Relaxed structures from a DFT study of an O vacancy near the interface of amorphous HfO2 on amorphous InGaZn4O7

They can include metastable forms and reference structures, such as a clean host or a free molecule. Learned potentials proposed many of the starting structures, and made any amorphous part.

A periodic cell (Ga11Hf40In11O156Zn44, charge +1, net moment 1 μB), relaxed in r2SCAN:
262
Lattice="11 0 0 0 11 0 0 0 26.5684" pbc="T T T"
O 4.363 8.63 0.136
O 10.941 7.106 0.542
O 2.946 6.472 0.655
In 1.428 2.507 0.847
O 6.753 8.95 0.906
O 9.701 9.473 0.868
Zn 0.137 10.765 1.044
Zn 7.317 7.096 1.109
O 6.162 5.528 1.326
Zn 5.91 1.792 1.401
Zn 2.829 8.358 1.421
O 1.289 4.471 1.474
O 1.839 9.954 1.505
O 5.183 10.985 1.476
In 7.975 10.488 1.577
O 10.838 1.542 2.026
Zn 4.407 6 1.961
Zn 3.332 0.07 2.061
Zn 10.162 7.906 2.165
O 7.774 1.409 2.345
O 2.607 1.839 2.457
Zn 5.502 9.163 2.496
O 5.396 3.196 2.603
O 8.908 4.085 2.654
Zn 6.925 4.318 2.668
Ga 9.288 2.318 2.786
O 8.425 7.223 2.785
O 4.213 7.795 2.857
Zn 1.476 5.159 3.217
O 3.452 5.415 3.633
O 0.13 6.505 3.624
O 7.067 9.917 3.564
Zn 0.978 1.793 3.708
In 3.716 3.18 3.729
O 10.26 9.163 3.906
O 4.065 10.551 3.882
In 9.052 5.662 4.09
Zn 5.849 0.26 4.34
O 1.698 3.493 4.416
Zn 8.212 8.63 4.428
O 9.962 1.828 4.525
O 7.095 4.791 4.595
Ga 3.625 7.077 4.561
Ga 0.419 7.948 4.74
O 2.214 8.371 4.692
Zn 10.115 10.902 4.757
O 1.328 0.318 5.125
O 4.968 2.027 5.068
Ga 2.811 10.085 5.077
Zn 6.338 3.297 5.485
O 8.186 7.131 5.668
O 5.008 7.403 5.72
O 10.029 4.931 5.84
Zn 1.036 4.624 5.895
Zn 6.46 6.134 5.911
Zn 9.573 3.039 6.098
O 8.962 10.302 6.196
O 2.359 5.974 6.315
O 6.176 10.843 6.32
O 0.002 7.816 6.504
Zn 4.594 1.056 6.712
Ga 1.152 1.36 6.676
O 7.82 2.357 6.711
Zn 5.533 9 6.687
O 3.663 9.969 6.729
O 5.518 4.604 6.921
Ga 7.788 0.467 6.99
O 0.44 3.011 6.963
In 9.431 6.518 7.295
Zn 10.351 9.475 7.396
Zn 3.812 5.328 7.463
O 2.768 1.257 7.567
O 10.995 0.337 7.695
Zn 1.665 7.181 7.709
O 5.247 1.996 8.348
O 7.909 5.354 8.287
O 6.479 8.325 8.312
Ga 2.766 10.422 8.35
In 6.704 3.556 8.378
O 1.599 8.964 8.454
O 0.035 5.8 8.645
Zn 0.74 3.967 8.728
O 9.579 8.274 8.782
O 7.679 0.234 8.874
O 2.699 4.212 8.875
O 3.598 6.79 8.906
Zn 3.428 2.454 9.048
Zn 4.739 8.284 9.331
Zn 5.738 0.473 9.444
Ga 0.153 0.947 9.428
O 4.258 10.194 9.534
In 7.941 9.219 9.634
O 10.823 2.655 9.828
In 6.866 6.284 9.794
O 1.827 0.238 9.853
O 5.581 4.574 10.198
Ga 10.415 6.277 10.321
In 0.656 9.284 10.286
Zn 8.044 1.674 10.387
O 10.138 10.704 10.36
In 3.505 5.404 10.503
O 5.936 7.786 10.813
O 3.679 2.084 10.934
O 8.649 6.647 10.912
O 0.67 7.389 11.041
O 6.311 1.2 11.17
Zn 5.435 2.943 11.491
In 3.45 10.994 11.484
O 10.544 4.848 11.618
Zn 10.654 2.882 11.749
O 7.942 9.652 11.678
O 8.996 1.782 12.134
O 2.337 4.572 12.079
O 1.797 9.778 12.087
O 3.747 6.775 12.209
Zn 9.464 10.832 12.166
Zn 2.176 7.897 12.283
Zn 2.551 2.619 12.414
Zn 8.862 5.452 12.414
Ga 5.162 7.923 12.539
O 4.855 9.742 12.5
Zn 6.49 10.845 12.74
Zn 8.072 8.146 12.934
O 0.812 1.889 12.975
Zn 0.776 5.411 13.056
O 5.127 3.9 13.193
O 3.735 0.924 13.429
O 6.479 7.022 13.475
O 8.155 4.206 13.632
Zn 3.52 5.052 13.652
O 10.148 9.959 13.747
Zn 1.035 10.887 13.735
Ga 8.253 2.356 13.808
O 1.358 7.112 13.814
O 6.579 1.592 13.908
O 9.33 6.823 13.864
Zn 6.392 5.077 14.007
Zn 10.755 8.131 14.324
O 7.189 9.543 14.255
O 2.861 3.151 14.404
O 10.867 4.401 14.591
Zn 4.063 10.26 14.579
Hf 4.78 2.209 14.698
O 4.471 8.274 14.765
O 2.143 9.711 14.931
Hf 1.019 2.739 14.995
O 9.317 1.589 15.122
Hf 9.225 5.345 15.43
O 3.093 5.75 15.423
Hf 8.726 10.351 15.356
Hf 2.546 7.708 15.497
O 0.987 0.882 15.568
Hf 6.422 7.841 15.605
O 7.197 5.904 15.656
O 4.734 0.674 16.041
O 5.053 3.774 16.03
O 8.432 8.372 16.139
O 0.595 7.836 16.155
O 8.21 3.813 16.258
O 7.541 0.455 16.542
O 10.294 9.985 16.505
O 1.724 3.371 16.805
Hf 1.318 10.332 16.893
O 5.305 6.6 17.035
Hf 3.329 4.63 17.12
O 5.845 9.113 17.064
Hf 8.707 2.087 17.211
O 9.762 6.059 17.21
O 2.834 8.799 17.247
Hf 6.545 4.71 17.401
Hf 10.072 8.08 17.471
Hf 5.823 0.08 17.691
O 1.934 0.771 18.076
O 10.19 3.518 18.08
O 10.123 1.021 18.253
O 7.202 2.851 18.311
O 2.917 6.236 18.28
Hf 4.404 7.936 18.255
Hf 0.859 2.346 18.536
O 4.832 4.268 18.497
O 0.276 9.457 18.635
O 7.604 5.794 18.758
O 8.718 8.688 18.919
O 7.46 0.287 19.017
O 4.681 9.905 18.983
O 5.064 1.501 19.227
O 2.277 3.816 19.218
Hf 9.482 5.103 19.217
O 0.306 6.928 19.359
Hf 9.336 10.62 19.578
O 5.614 7.436 19.844
Hf 4.146 3.237 20.102
Hf 1.814 5.694 20.087
Hf 7.161 1.982 20.322
Hf 7.629 7.722 20.313
O 8.594 3.639 20.384
Hf 1.035 8.771 20.359
O 0.58 2.007 20.525
O 2.768 7.596 20.56
O 2.357 10.327 20.554
Hf 4.315 10.983 20.578
O 10.904 4.692 20.727
O 8.95 1.133 20.841
O 8.952 6.422 20.923
O 5.863 3.423 21.108
O 10.845 10.346 21.057
O 3.289 1.683 21.193
O 3.55 5.02 21.181
O 8.317 9.527 21.291
O 6.129 0.529 21.447
Hf 9.963 2.747 21.588
Hf 4.662 7.388 21.681
Hf 1.542 0.717 21.842
O 4.675 9.453 21.905
O 10.924 8 22.067
O 6.679 7.99 22.17
O 1.386 5.967 22.294
Hf 10.192 5.91 22.468
O 7.837 2.539 22.666
O 5.705 5.886 22.659
Hf 6.556 10.047 22.734
O 10.804 1.164 22.947
Hf 9.854 9.869 22.854
O 1.714 3.284 22.966
Hf 6.519 4.072 22.97
O 1.619 9.733 23.007
Hf 2.944 4.702 23.139
O 10.278 3.957 23.206
O 8.247 5.493 23.419
O 3.53 7.293 23.36
Hf 1.501 7.724 23.472
O 4.6 3.485 23.629
O 8.254 10.892 23.563
O 2.326 1.011 23.785
O 8.803 8.269 23.789
Hf 7.082 7.072 24.103
O 5.701 0.585 24.241
Hf 0.524 2.478 24.485
O 10.929 6.714 24.468
O 6.016 8.877 24.507
Hf 7.74 1.514 24.661
O 10.759 9.663 24.733
Hf 4.032 1.896 24.857
Zn 9.119 4.152 24.902
O 2.438 5.685 24.858
O 7.164 3.587 24.967
Hf 1.816 10.439 25.002
O 9.525 2.103 25.104
O 5.572 6.119 25.269
O 2.119 8.418 25.292
Hf 3.89 7.175 25.469
O 2.374 2.914 25.598
Hf 9.825 8.088 25.643
O 10.963 4.104 25.747
O 3.634 0.036 25.771
O 8.171 6.977 25.912
O 0.786 0.877 26.052
Hf 5.541 10.189 26.055
O 7.282 0.388 26.317
Zn 5.888 4.405 26.259
O 5.096 2.609 26.373
Hf 1.081 5.633 26.406

A periodic cell (Ga11Hf40In11O156Zn44), relaxed in r2SCAN:
262
Lattice="11 0 0 0 11 0 0 0 26.5684" pbc="T T T"
O 4.366 8.643 0.099
O 2.943 6.474 0.638
O 10.935 7.126 0.557
In 1.395 2.552 0.848
O 6.734 8.966 0.907
O 9.679 9.488 0.89
Zn 0.078 10.814 1.035
Zn 7.31 7.116 1.123
O 1.852 10.004 1.244
O 6.149 5.553 1.321
Zn 5.89 1.823 1.418
Zn 2.826 8.383 1.386
O 5.182 0.008 1.468
O 1.271 4.511 1.472
In 7.95 10.498 1.604
Zn 3.307 0.099 1.996
O 10.799 1.573 2.011
Zn 4.388 6 1.956
Zn 10.14 7.915 2.19
O 7.736 1.43 2.355
O 2.569 1.849 2.445
Zn 5.477 9.172 2.503
O 5.343 3.25 2.571
O 8.872 4.11 2.66
Zn 6.886 4.356 2.697
Ga 9.25 2.345 2.795
O 8.399 7.249 2.786
O 4.168 7.813 2.817
Zn 1.431 5.19 3.224
O 3.413 5.434 3.609
O 0.087 6.525 3.631
O 7.032 9.93 3.561
Zn 0.939 1.819 3.711
In 3.673 3.212 3.72
O 4.01 10.548 3.82
O 10.265 9.187 3.902
In 8.999 5.691 4.116
Zn 5.791 0.307 4.285
O 1.657 3.52 4.396
O 9.948 1.841 4.511
Ga 3.612 7.083 4.543
Zn 8.184 8.676 4.477
O 7.059 4.822 4.611
O 2.188 8.376 4.662
Ga 0.391 7.956 4.762
Zn 10.111 10.919 4.769
O 4.909 2.046 5.022
O 1.308 0.339 5.116
Ga 2.78 10.098 5.052
Zn 6.302 3.305 5.462
O 8.191 7.15 5.656
O 5.021 7.405 5.652
O 10.001 4.929 5.843
Zn 0.986 4.627 5.896
Zn 9.527 3.042 6.103
Zn 6.467 6.119 6.069
O 8.927 10.293 6.165
O 6.126 10.909 6.233
O 2.323 5.966 6.294
O 10.986 7.825 6.525
Zn 5.488 9.062 6.539
O 7.786 2.335 6.641
Zn 4.605 1.141 6.725
Ga 1.158 1.345 6.697
O 3.619 9.963 6.693
O 5.409 4.544 6.861
Ga 7.737 0.455 6.966
O 0.414 2.989 6.951
In 9.392 6.518 7.315
Zn 10.273 9.473 7.42
Zn 3.754 5.267 7.452
O 2.78 1.265 7.581
O 0 0.31 7.703
Zn 1.687 7.204 7.671
O 7.712 5.376 8.045
Zn 6.65 3.534 8.082
O 6.426 8.461 8.117
O 5.308 2.033 8.357
Ga 2.796 10.405 8.351
O 1.617 8.948 8.47
O 10.987 5.737 8.64
Zn 0.721 3.917 8.713
O 7.671 0.174 8.832
O 9.517 8.246 8.779
O 2.661 4.186 8.895
O 3.559 6.766 8.859
Zn 3.517 2.483 9.058
Zn 4.791 8.208 9.144
Zn 5.773 0.47 9.427
Ga 0.191 0.896 9.444
O 4.296 10.156 9.515
In 7.807 9.115 9.597
In 6.897 5.931 9.837
O 1.864 0.199 9.858
O 10.862 2.604 9.863
In 8.041 2.178 10.179
Ga 10.465 6.199 10.336
In 0.678 9.242 10.301
O 5.418 4.566 10.37
O 10.186 10.666 10.381
In 3.443 5.421 10.499
O 6.09 7.694 10.593
O 8.671 6.459 10.851
O 3.662 2.05 10.958
O 0.7 7.34 11.053
O 6.322 1.187 11.186
Zn 5.404 2.919 11.506
In 3.49 10.954 11.465
O 10.618 4.801 11.666
O 7.929 9.579 11.663
Zn 10.697 2.837 11.789
O 2.378 4.579 12.15
O 3.793 6.825 12.123
O 1.815 9.774 12.109
Zn 9.391 10.823 12.116
O 9.024 1.778 12.194
Zn 2.229 7.91 12.307
Ga 5.286 7.886 12.275
Zn 2.567 2.608 12.43
Zn 8.924 5.414 12.435
O 4.908 9.666 12.421
Zn 6.49 10.846 12.718
O 0.85 1.859 13.015
Zn 8.104 8.167 12.996
Zn 0.817 5.414 13.103
O 5.161 3.864 13.261
O 3.833 0.853 13.448
O 6.465 7.045 13.425
O 8.183 4.208 13.671
Zn 3.563 5 13.7
O 10.123 9.965 13.736
Zn 1.022 10.869 13.734
Ga 8.281 2.354 13.843
O 1.386 7.129 13.828
O 9.35 6.827 13.86
O 6.621 1.571 13.96
Zn 6.417 5.104 13.975
Zn 10.777 8.151 14.325
O 7.181 9.555 14.275
O 2.885 3.091 14.424
O 10.884 4.408 14.633
Zn 4.06 10.236 14.6
Hf 4.815 2.183 14.728
O 4.453 8.31 14.898
Hf 1.028 2.725 15.018
O 2.12 9.702 14.958
O 9.35 1.62 15.177
Hf 9.228 5.353 15.441
O 3.101 5.737 15.436
Hf 8.729 10.367 15.362
Hf 2.546 7.7 15.532
O 0.996 0.878 15.598
O 7.191 5.927 15.637
Hf 6.398 7.864 15.599
O 4.745 0.67 16.095
O 5.055 3.757 16.08
O 8.439 8.384 16.133
O 0.585 7.822 16.17
O 8.211 3.839 16.297
O 10.299 9.99 16.506
O 7.556 0.465 16.566
O 1.742 3.363 16.822
Hf 1.319 10.333 16.916
Hf 3.345 4.62 17.142
O 5.314 6.593 17.055
O 5.889 9.104 17.113
Hf 8.717 2.099 17.238
O 9.751 6.069 17.228
O 2.817 8.803 17.292
Hf 6.546 4.731 17.413
Hf 10.055 8.094 17.468
Hf 5.84 0.079 17.718
O 1.946 0.764 18.108
O 10.205 3.525 18.102
O 10.136 1.027 18.27
O 7.212 2.869 18.34
O 2.921 6.239 18.288
Hf 4.414 7.945 18.262
O 4.846 4.287 18.533
Hf 0.872 2.342 18.554
O 0.258 9.464 18.652
O 7.609 5.818 18.785
O 8.71 8.699 18.925
O 7.476 0.305 19.039
O 4.68 9.911 19
O 5.07 1.507 19.247
O 2.293 3.815 19.229
Hf 9.493 5.114 19.23
O 0.317 6.93 19.378
Hf 9.346 10.625 19.6
O 5.612 7.44 19.853
Hf 4.158 3.236 20.119
Hf 1.824 5.697 20.095
Hf 7.177 1.998 20.344
Hf 7.634 7.715 20.309
O 8.607 3.657 20.407
Hf 1.039 8.773 20.367
O 0.602 2.005 20.541
O 2.772 7.596 20.579
O 2.367 10.321 20.6
Hf 4.324 10.987 20.598
O 10.92 4.695 20.733
O 8.969 1.151 20.852
O 8.97 6.434 20.935
O 5.871 3.434 21.124
O 10.86 10.352 21.077
O 3.305 1.681 21.228
O 3.551 5.017 21.199
O 8.333 9.536 21.302
O 6.143 0.535 21.455
Hf 9.99 2.76 21.594
Hf 4.672 7.395 21.692
Hf 1.554 0.718 21.883
O 4.696 9.458 21.917
O 10.942 8.008 22.077
O 6.696 7.992 22.167
O 1.392 5.966 22.307
Hf 10.2 5.923 22.484
O 7.834 2.548 22.673
O 5.715 5.897 22.66
Hf 6.591 10.048 22.728
Hf 9.883 9.88 22.882
O 10.801 1.171 22.956
O 1.708 3.255 22.951
Hf 6.523 4.084 22.985
Hf 2.926 4.68 23.142
O 1.596 9.748 23.068
O 10.286 3.971 23.213
O 8.256 5.503 23.429
O 3.546 7.33 23.373
Hf 1.517 7.73 23.484
O 4.601 3.493 23.631
O 8.274 10.904 23.568
O 2.308 1.004 23.836
O 8.826 8.274 23.792
Hf 7.096 7.086 24.109
O 5.717 0.601 24.243
Hf 0.524 2.473 24.498
O 10.932 6.726 24.482
O 6.058 8.898 24.501
Hf 7.739 1.52 24.666
O 2.435 5.692 24.84
O 10.741 9.7 24.786
Hf 4.031 1.906 24.863
Zn 9.127 4.157 24.911
O 7.171 3.599 24.977
O 9.524 2.119 25.109
Hf 1.819 10.434 25.098
O 5.584 6.123 25.261
O 2.097 8.393 25.316
Hf 3.897 7.168 25.466
O 2.383 2.938 25.6
Hf 9.824 8.107 25.666
O 3.66 0.056 25.777
O 10.973 4.114 25.753
O 8.167 6.999 25.922
O 0.769 0.924 26.057
Hf 5.562 10.202 26.05
O 7.305 0.388 26.317
Zn 5.897 4.416 26.273
O 5.107 2.619 26.367
Hf 1.078 5.665 26.397

A periodic cell (Ga11Hf40In11O156Zn44, charge +2), relaxed in HSE06:
262
Lattice="11 0 0 0 11 0 0 0 26.5684" pbc="T T T"
O 4.338 8.649 0.156
O 10.892 7.126 0.529
O 2.9 6.526 0.679
In 1.388 2.534 0.837
O 6.713 8.974 0.929
O 9.684 9.505 0.856
Zn 7.285 7.12 1.103
Zn 0.145 10.779 1.054
O 6.11 5.54 1.318
O 5.168 0.028 1.473
Zn 5.907 1.837 1.451
O 1.305 4.49 1.464
Zn 2.821 8.39 1.468
O 1.813 9.966 1.614
In 7.956 10.5 1.565
O 10.833 1.577 2.005
Zn 4.379 6.071 1.981
Zn 3.32 0.103 2.068
Zn 10.151 7.941 2.165
O 7.787 1.429 2.286
O 2.585 1.871 2.429
Zn 5.485 9.206 2.54
Zn 6.943 4.406 2.641
O 8.899 4.108 2.664
Ga 9.279 2.339 2.758
O 5.495 3.154 2.83
O 8.416 7.236 2.758
O 4.21 7.818 2.925
Zn 1.474 5.213 3.195
O 3.467 5.427 3.638
O 0.14 6.563 3.588
O 7.078 9.959 3.56
Zn 0.946 1.818 3.716
In 3.634 3.204 3.685
O 10.276 9.19 3.906
O 4.08 10.55 3.878
In 9.049 5.707 4.072
Zn 5.837 0.307 4.351
O 1.649 3.544 4.361
Zn 8.216 8.659 4.423
O 9.945 1.822 4.486
O 7.087 4.862 4.61
Ga 3.66 7.064 4.643
Ga 0.439 7.981 4.718
O 2.245 8.39 4.798
Zn 10.099 10.91 4.791
O 1.346 0.366 5.149
O 4.78 2.04 5.106
Zn 6.089 3.392 5.148
Ga 2.815 10.133 5.076
O 8.227 7.152 5.632
O 10.056 4.937 5.763
O 5.06 7.458 5.806
Zn 1.048 4.644 5.879
Zn 9.593 3.057 6.033
Zn 6.503 6.129 6.039
O 2.422 5.987 6.244
O 8.996 10.274 6.235
O 6.228 10.977 6.279
O 0.071 7.768 6.485
Zn 5.524 9.156 6.63
Ga 1.145 1.335 6.74
O 7.906 2.338 6.715
O 3.643 10.079 6.746
Zn 4.548 1.082 6.764
O 5.33 4.513 6.836
O 0.454 3 6.913
Ga 7.862 0.468 7.027
In 9.459 6.47 7.232
Zn 10.421 9.402 7.445
Zn 3.712 5.263 7.548
Zn 1.867 7.412 7.472
O 0.001 0.292 7.732
O 2.717 1.298 7.704
O 7.691 5.375 7.94
In 6.653 3.415 8.025
O 5.261 1.877 8.436
Ga 2.725 10.467 8.417
O 1.531 9.026 8.468
O 6.341 9.169 8.453
O 10.759 5.486 8.649
O 9.467 8.121 8.629
Zn 0.656 3.767 8.73
O 3.494 6.858 8.807
O 7.911 0.403 8.929
O 2.623 4.233 9.017
Zn 3.471 2.479 9.162
Zn 4.83 8.206 9.222
Zn 5.825 0.138 9.318
Ga 0.086 0.736 9.511
In 8.125 9.27 9.601
O 4.127 10.102 9.596
O 10.737 2.462 9.853
In 7.302 5.668 9.914
O 1.797 0.192 9.99
O 6.93 3.587 10.176
Ga 10.518 6.117 10.321
O 5.996 7.107 10.397
O 10.238 10.331 10.407
Zn 7.882 1.716 10.486
In 2.74 5.856 10.502
In 0.992 9.159 10.519
O 0.991 7.109 10.777
O 3.713 2.047 11.043
O 8.821 6.545 10.958
O 6.22 0.861 11.17
In 3.589 10.948 11.516
Zn 5.545 2.683 11.576
O 7.905 9.445 11.636
O 10.669 4.781 11.692
Zn 10.638 2.815 11.753
O 8.984 1.699 12.132
O 2.291 4.604 12.132
O 3.827 6.705 12.144
Ga 5.439 7.595 12.065
Zn 9.349 10.723 12.103
O 4.85 9.306 12.196
Zn 2.487 2.692 12.332
O 1.952 9.786 12.282
Zn 9.071 5.448 12.547
Zn 6.235 10.698 12.831
O 0.827 1.874 12.991
Zn 8.154 8.142 13.042
O 5.216 3.871 13.116
Zn 3.018 8.321 13.084
Zn 0.881 5.521 13.191
O 6.507 6.986 13.418
O 4.198 0.556 13.501
Zn 3.685 5.114 13.456
O 8.264 4.184 13.677
O 10.095 9.963 13.733
Ga 8.326 2.336 13.819
O 1.503 7.25 13.811
Zn 0.983 10.871 13.812
O 6.648 1.644 13.901
O 9.421 6.854 13.922
Zn 6.482 4.995 14.036
O 7.151 9.569 14.237
O 2.961 2.916 14.319
Zn 10.888 8.203 14.312
Hf 4.865 2.193 14.692
O 10.939 4.433 14.663
O 4.262 8.278 14.882
Hf 1.091 2.738 14.972
Zn 3.935 10.273 15.038
O 2.003 9.662 15.118
O 9.326 1.582 15.171
O 3.103 5.645 15.219
Hf 8.694 10.389 15.352
Hf 9.276 5.354 15.495
Hf 6.368 7.86 15.532
O 0.977 0.92 15.604
O 7.247 5.936 15.612
Hf 2.419 7.54 15.806
O 5.137 3.833 15.979
O 8.329 8.427 16.146
O 4.677 0.817 16.175
O 0.448 7.618 16.173
O 8.225 3.847 16.305
O 10.281 9.937 16.446
O 7.517 0.5 16.541
O 1.77 3.395 16.781
O 5.742 9.231 16.933
Hf 3.366 4.65 16.958
O 5.47 6.692 17.037
Hf 1.258 10.422 17.009
Hf 8.691 2.115 17.259
O 9.634 6.085 17.312
Hf 6.557 4.787 17.407
Hf 9.946 8.117 17.45
O 2.772 8.994 17.388
O 2.936 6.497 17.643
Hf 5.835 0.175 17.727
O 1.932 0.873 18.139
O 10.159 3.551 18.146
O 10.145 1.022 18.231
Hf 4.458 8.068 18.158
O 7.182 2.926 18.338
O 4.77 4.372 18.453
Hf 0.848 2.438 18.565
O 0.166 9.451 18.65
O 7.544 5.85 18.862
O 8.624 8.727 18.918
O 7.488 0.398 19
O 4.795 9.955 19.015
O 5.059 1.563 19.241
O 2.211 3.963 19.235
Hf 9.42 5.143 19.288
O 0.317 6.895 19.415
Hf 9.317 10.648 19.597
O 5.522 7.477 19.822
Hf 4.112 3.31 20.075
Hf 1.646 5.647 20.327
Hf 7.562 7.715 20.296
Hf 1.018 8.767 20.348
Hf 7.134 2.033 20.352
O 8.547 3.673 20.439
O 0.543 2.06 20.539
O 2.342 10.328 20.537
Hf 4.289 0.03 20.576
O 2.695 7.525 20.575
O 8.936 1.166 20.85
O 10.821 4.71 20.825
O 8.922 6.473 20.963
O 3.237 1.731 21.131
O 5.808 3.462 21.115
O 10.829 10.357 21.061
O 3.492 5.013 21.242
O 8.281 9.545 21.285
O 6.093 0.555 21.449
Hf 9.927 2.769 21.634
Hf 4.602 7.405 21.672
Hf 1.513 0.739 21.825
O 4.631 9.477 21.895
O 10.925 8.007 22.06
O 6.624 8.01 22.153
O 1.324 5.944 22.388
Hf 10.081 5.962 22.579
O 7.78 2.539 22.668
O 5.661 5.905 22.657
Hf 6.508 10.06 22.722
Hf 9.809 9.84 22.828
O 10.799 1.198 22.947
O 1.678 3.314 22.989
Hf 6.484 4.088 22.984
O 1.613 9.748 22.988
Hf 2.936 4.7 23.209
O 10.22 3.985 23.258
O 8.171 5.489 23.441
O 3.483 7.294 23.365
Hf 1.467 7.752 23.487
O 8.221 10.86 23.57
O 4.582 3.497 23.677
O 8.811 8.197 23.731
O 2.342 1.028 23.755
Hf 7.021 7.096 24.093
O 5.676 0.614 24.26
Hf 0.5 2.497 24.494
O 10.9 6.727 24.494
O 5.994 8.903 24.501
Hf 7.715 1.494 24.656
O 10.742 9.639 24.692
Hf 4.017 1.901 24.901
O 2.419 5.703 24.906
O 7.13 3.571 24.98
Zn 9.081 4.107 24.961
Hf 1.8 10.468 24.959
O 9.499 2.095 25.105
O 5.524 6.142 25.262
O 2.103 8.456 25.288
Hf 3.844 7.206 25.49
O 2.347 2.918 25.596
Hf 9.788 8.109 25.648
O 3.604 0.044 25.774
O 10.939 4.099 25.788
O 8.117 7.03 25.896
O 0.776 0.877 26.034
Hf 5.521 10.2 26.08
Zn 5.843 4.426 26.237
O 7.272 0.369 26.299
O 5.043 2.643 26.448
Hf 1.046 5.653 26.422
